Relaxed structures: P63/mmc NiAs(10-10) on Pbcn BiVO4(010)

3 cells of NiAs(10-10) on 2 of BiVO4(010), with [0001] along [100]; the film is strained by +0.3% and −2.5% in the plane and +1.3% along its normal. The learned potential PET-MAD placed the film on the substrate, for up to three pairs of terminations. DFT then relaxed up to 6 Å on each side of the interface, with the rest of the substrate held and the rest of the film rigid, and the same atoms of each slab alone.

The interface (24 As, 16 Bi, 24 Ni, 64 O and 16 V atoms), relaxed in r2SCAN+rVV10:
144
Lattice="5.0138 0 0 0 10.5134 0 0 0 50.4" pbc="T T F"
O 3.266 0.197 7.303
O 1.741 2.43 7.309
O 3.266 5.453 7.303
O 1.741 7.686 7.309
V 2.506 1.311 8.259
Bi 0.001 3.939 8.278
V 2.506 6.568 8.259
Bi 0.001 9.196 8.278
O 1.23 0.415 9.177
O 3.788 2.207 9.171
O 1.23 5.672 9.177
O 3.788 7.463 9.171
O 1.199 3.08 10.023
O 3.816 4.799 10.02
O 1.199 8.337 10.023
O 3.816 10.056 10.02
V 2.506 3.944 10.86
V 2.506 9.201 10.86
Bi 0 1.316 10.97
Bi 0 6.572 10.97
O 3.222 2.84 11.893
O 1.792 5.048 11.894
O 3.222 8.097 11.893
O 1.792 10.305 11.894
O 4.276 0.214 13.249
O 0.737 2.415 13.249
O 4.276 5.47 13.249
O 0.737 7.671 13.249
Bi 2.507 3.942 14.144
Bi 2.507 9.199 14.144
V 0 1.314 14.297
V 0 6.571 14.297
O 1.279 0.438 15.152
O 3.735 2.19 15.152
O 1.279 5.695 15.152
O 3.735 7.447 15.152
O 1.279 3.066 15.962
O 3.735 4.819 15.962
O 1.279 8.323 15.962
O 3.735 10.075 15.962
V 0 3.942 16.817
V 0 9.199 16.817
Bi 2.507 1.314 16.97
Bi 2.507 6.571 16.97
O 4.276 2.842 17.865
O 0.737 5.043 17.865
O 4.276 8.099 17.865
O 0.737 10.3 17.865
O 3.244 0.214 19.212
O 1.769 2.415 19.212
O 3.244 5.47 19.212
O 1.769 7.671 19.212
Bi 0 3.942 20.107
Bi 0 9.199 20.107
V 2.507 1.314 20.259
V 2.507 6.571 20.259
O 1.228 0.438 21.115
O 3.786 2.19 21.115
O 1.228 5.695 21.115
O 3.786 7.447 21.115
O 1.228 3.066 21.924
O 3.786 4.819 21.924
O 1.228 8.323 21.924
O 3.786 10.075 21.924
V 2.507 3.942 22.78
V 2.507 9.199 22.78
Bi 0 1.314 22.932
Bi 0 6.571 22.932
O 3.244 2.842 23.827
O 1.769 5.043 23.827
O 3.244 8.099 23.827
O 1.769 10.3 23.827
O 4.316 0.209 25.193
O 0.73 2.423 25.161
O 4.306 5.473 25.202
O 0.732 7.675 25.189
Bi 2.489 3.916 26.093
Bi 2.478 9.158 26.108
V 0.004 1.328 26.212
V 5.012 6.58 26.235
O 3.676 2.145 27.031
O 1.279 0.431 27.076
O 1.261 5.678 27.099
O 3.678 7.404 27.064
O 1.256 3.024 27.804
O 1.235 8.289 27.858
O 3.683 4.793 27.996
O 3.671 10.043 27.98
Bi 2.465 1.244 28.804
V 0.031 3.899 28.777
Bi 2.476 6.511 28.847
V 5.008 9.156 28.82
O 4.385 2.673 29.682
O 0.834 4.947 29.79
O 4.336 7.993 29.791
O 0.786 10.267 29.767
As 3.161 6.462 32.141
As 3.114 10.12 32.1
As 3.611 3.028 32.166
Ni 4.54 1.089 33.247
Ni 2.116 1.557 33.208
Ni 2.094 4.53 33.217
Ni 4.525 4.935 33.242
Ni 2.179 8.267 33.211
Ni 4.607 8.463 33.161
As 0.885 6.563 34.032
As 0.582 3.029 34.117
As 1.026 10.085 34.054
As 3.296 1.29 35.227
As 3.246 4.808 35.222
As 3.488 8.305 35.194
Ni 2.051 3.032 36.249
Ni 4.593 6.491 36.246
Ni 2.082 6.635 36.201
Ni 2.098 9.989 36.228
Ni 4.561 3.065 36.276
Ni 4.606 10.106 36.251
As 0.825 1.296 37.3
As 0.825 4.801 37.3
As 0.825 8.305 37.3
As 3.331 3.048 38.301
As 3.331 6.553 38.301
As 3.331 10.057 38.301
Ni 2.083 1.298 39.366
Ni 4.578 1.295 39.365
Ni 2.083 4.802 39.366
Ni 4.578 4.8 39.365
Ni 2.083 8.306 39.366
Ni 4.578 8.304 39.365
As 0.824 3.048 40.371
As 0.824 6.553 40.371
As 0.824 10.057 40.371
As 3.329 1.295 41.513
As 3.329 4.8 41.513
As 3.329 8.304 41.513
Ni 4.623 3.046 42.361
Ni 2.034 3.05 42.362
Ni 2.034 6.555 42.362
Ni 4.623 6.55 42.361
Ni 2.034 10.059 42.362
Ni 4.623 10.055 42.361
As 0.822 1.296 43.46
As 0.822 4.801 43.46
As 0.822 8.305 43.46

The strained slab of P63/mmc NiAs(10-10) alone (24 As and 24 Ni atoms), relaxed in r2SCAN+rVV10:
48
Lattice="5.0138 0 0 0 10.5134 0 0 0 25.6" pbc="T T F"
As 3.844 3.048 7.116
As 3.264 10.143 7.139
As 3.456 6.55 7.186
Ni 4.745 1.09 8.238
Ni 2.338 1.611 8.226
Ni 2.318 4.546 8.203
Ni 4.791 8.544 8.201
Ni 4.732 4.949 8.277
Ni 2.368 8.276 8.293
As 0.782 3.049 9.101
As 1.07 6.582 9.061
As 1.256 10.136 9.096
As 3.526 1.323 10.243
As 3.423 4.843 10.238
As 3.704 8.332 10.238
Ni 2.291 6.67 11.238
Ni 2.27 3.051 11.269
Ni 4.777 3.115 11.274
Ni 4.803 6.508 11.261
Ni 2.315 10.03 11.261
Ni 4.822 10.139 11.275
As 1.04 1.329 12.323
As 1.04 4.834 12.323
As 1.04 8.338 12.323
As 3.546 3.081 13.324
As 3.546 6.586 13.324
As 3.546 10.09 13.324
Ni 2.299 1.331 14.389
Ni 4.793 1.328 14.388
Ni 2.299 4.835 14.389
Ni 4.793 4.833 14.388
Ni 2.299 8.34 14.389
Ni 4.793 8.337 14.388
As 1.039 3.081 15.394
As 1.039 6.586 15.394
As 1.039 10.09 15.394
As 3.544 1.328 16.536
As 3.544 4.833 16.536
As 3.544 8.337 16.536
Ni 2.249 3.083 17.385
Ni 4.839 3.079 17.384
Ni 2.249 6.588 17.385
Ni 4.839 6.583 17.384
Ni 2.249 10.092 17.385
Ni 4.839 10.088 17.384
As 1.037 1.329 18.483
As 1.037 4.834 18.483
As 1.037 8.338 18.483
